Relaxed structures: R-3c RhF3(10-14) on F-43m GaAs(110)

2 cells of RhF3(10-14) on 3 of GaAs(110), with [20-2-1] along [1-1-2]; the film is strained by +1.1% and −3.6% in the plane and +0.2% along its normal. The learned potential PET-MAD placed the film on the substrate, for up to three pairs of terminations. DFT then relaxed up to 6 Å on each side of the interface, with the rest of the substrate held and the rest of the film rigid, and the same atoms of each slab alone.

The strained slab of R-3c RhF3(10-14) alone (108 F and 36 Rh atoms), relaxed in r2SCAN+rVV10:
144
Lattice="3.9949 5.6497 0 -7.9899 5.6497 0 0 0 38.4" pbc="T T F"
F 0.764 2.179 7.581
F -3.232 5.004 7.582
F 1.01 6.239 7.581
F -2.984 9.063 7.582
F -0.776 4.488 8.592
F 3.701 5.559 8.59
F -4.771 7.313 8.592
F -0.294 8.384 8.59
Rh -2.532 3.621 8.654
Rh -6.527 6.446 8.654
Rh -0.526 6.44 8.655
Rh -4.521 9.265 8.655
F -1.634 2.046 9.55
F 1.684 3.937 9.551
F -5.629 4.871 9.55
F -2.311 6.761 9.551
F 1.023 1.534 10.394
F -2.972 4.359 10.395
F 0.317 6.272 10.395
F -3.678 9.096 10.395
Rh -0.728 1.905 11.274
F -0.49 3.852 11.272
Rh -4.723 4.73 11.274
Rh 1.25 4.745 11.275
F 3.006 5.617 11.272
F -4.485 6.677 11.272
Rh -2.745 7.569 11.275
F -0.989 8.442 11.272
F -2.458 2.279 12.163
F 2.178 3.238 12.163
F -6.453 5.103 12.163
F -1.817 6.063 12.163
F 0.167 1.77 13.046
F -3.828 4.595 13.046
F 0.829 5.548 13.046
F -3.165 8.373 13.046
Rh -2.912 3.078 13.922
F -1.176 3.971 13.918
F 3.342 5.01 13.927
Rh -6.907 5.903 13.922
Rh -0.913 5.902 13.922
F -5.171 6.796 13.918
F -0.653 7.835 13.927
Rh -4.908 8.727 13.922
F -1.996 1.561 14.8
F 1.341 3.433 14.798
F -5.991 4.386 14.8
F -2.654 6.258 14.798
F 0.644 1.049 15.685
F -3.35 3.874 15.685
F -0.018 5.746 15.685
F -4.013 8.571 15.685
Rh -1.098 1.403 16.561
F -0.838 3.336 16.566
Rh -5.093 4.228 16.561
Rh 0.898 4.229 16.561
F 2.634 5.122 16.557
F -4.833 6.161 16.566
Rh -3.097 7.054 16.561
F -1.361 7.947 16.557
F 1.814 2.712 17.439
F -2.181 5.537 17.439
F 1.156 7.409 17.436
F -2.839 10.233 17.436
F -0.203 1.247 18.324
F -4.198 4.072 18.324
F 0.459 5.025 18.323
F -3.536 7.849 18.323
Rh -3.282 2.555 19.2
F -1.546 3.448 19.196
F 2.972 4.486 19.204
Rh -7.277 5.38 19.2
Rh -1.283 5.379 19.2
F -5.541 6.273 19.196
F -1.023 7.311 19.204
Rh -5.278 8.204 19.2
F 0.971 2.909 20.075
F -3.024 5.734 20.075
F 1.629 6.688 20.078
F -2.366 9.513 20.078
F 0.274 0.526 20.962
F -3.721 3.35 20.962
F -0.388 5.223 20.962
F -4.383 8.047 20.962
F -1.208 2.812 21.843
Rh 0.528 3.706 21.838
F 2.264 4.598 21.834
F -5.203 5.637 21.843
Rh -3.467 6.53 21.838
Rh 2.527 6.529 21.839
F -1.731 7.423 21.834
Rh -1.468 9.354 21.839
F 1.444 2.189 22.716
F -2.551 5.014 22.716
F 0.786 6.885 22.714
F -3.209 9.71 22.714
F -0.573 0.724 23.601
F -4.568 3.548 23.601
F 0.089 4.501 23.601
F -3.906 7.326 23.601
F -1.916 2.924 24.473
F 2.602 3.963 24.482
Rh -1.653 4.855 24.477
F -5.911 5.749 24.473
F -1.393 6.788 24.482
Rh -5.648 7.68 24.477
Rh 0.343 7.681 24.477
Rh -3.652 10.506 24.477
F 0.601 2.386 25.352
F -3.394 5.211 25.352
F 1.258 6.164 25.355
F -2.736 8.989 25.355
F -0.755 4.69 26.236
F 3.886 5.649 26.234
F -4.75 7.514 26.236
F -0.109 8.474 26.234
F -1.575 2.314 27.141
Rh 0.18 3.187 27.13
F 1.917 4.082 27.137
F -5.57 5.139 27.141
Rh -3.815 6.012 27.13
Rh 2.156 6.027 27.131
F -2.078 6.907 27.137
Rh -1.839 8.852 27.131
F 1.114 1.672 28.027
F -2.881 4.497 28.027
F 0.415 6.402 28.024
F -3.58 9.227 28.024
F -0.25 3.997 28.861
F 3.065 5.882 28.86
F -4.245 6.822 28.861
F -0.93 8.707 28.86
Rh -2.025 4.306 29.786
Rh -6.02 7.131 29.786
Rh -0.04 7.142 29.787
Rh -4.035 9.967 29.787
F -2.257 2.362 29.867
F 2.201 3.447 29.896
F -6.252 5.186 29.867
F -1.794 6.272 29.896
F 0.475 1.64 30.913
F -3.52 4.465 30.913
F 0.625 5.802 30.921
F -3.37 8.627 30.921
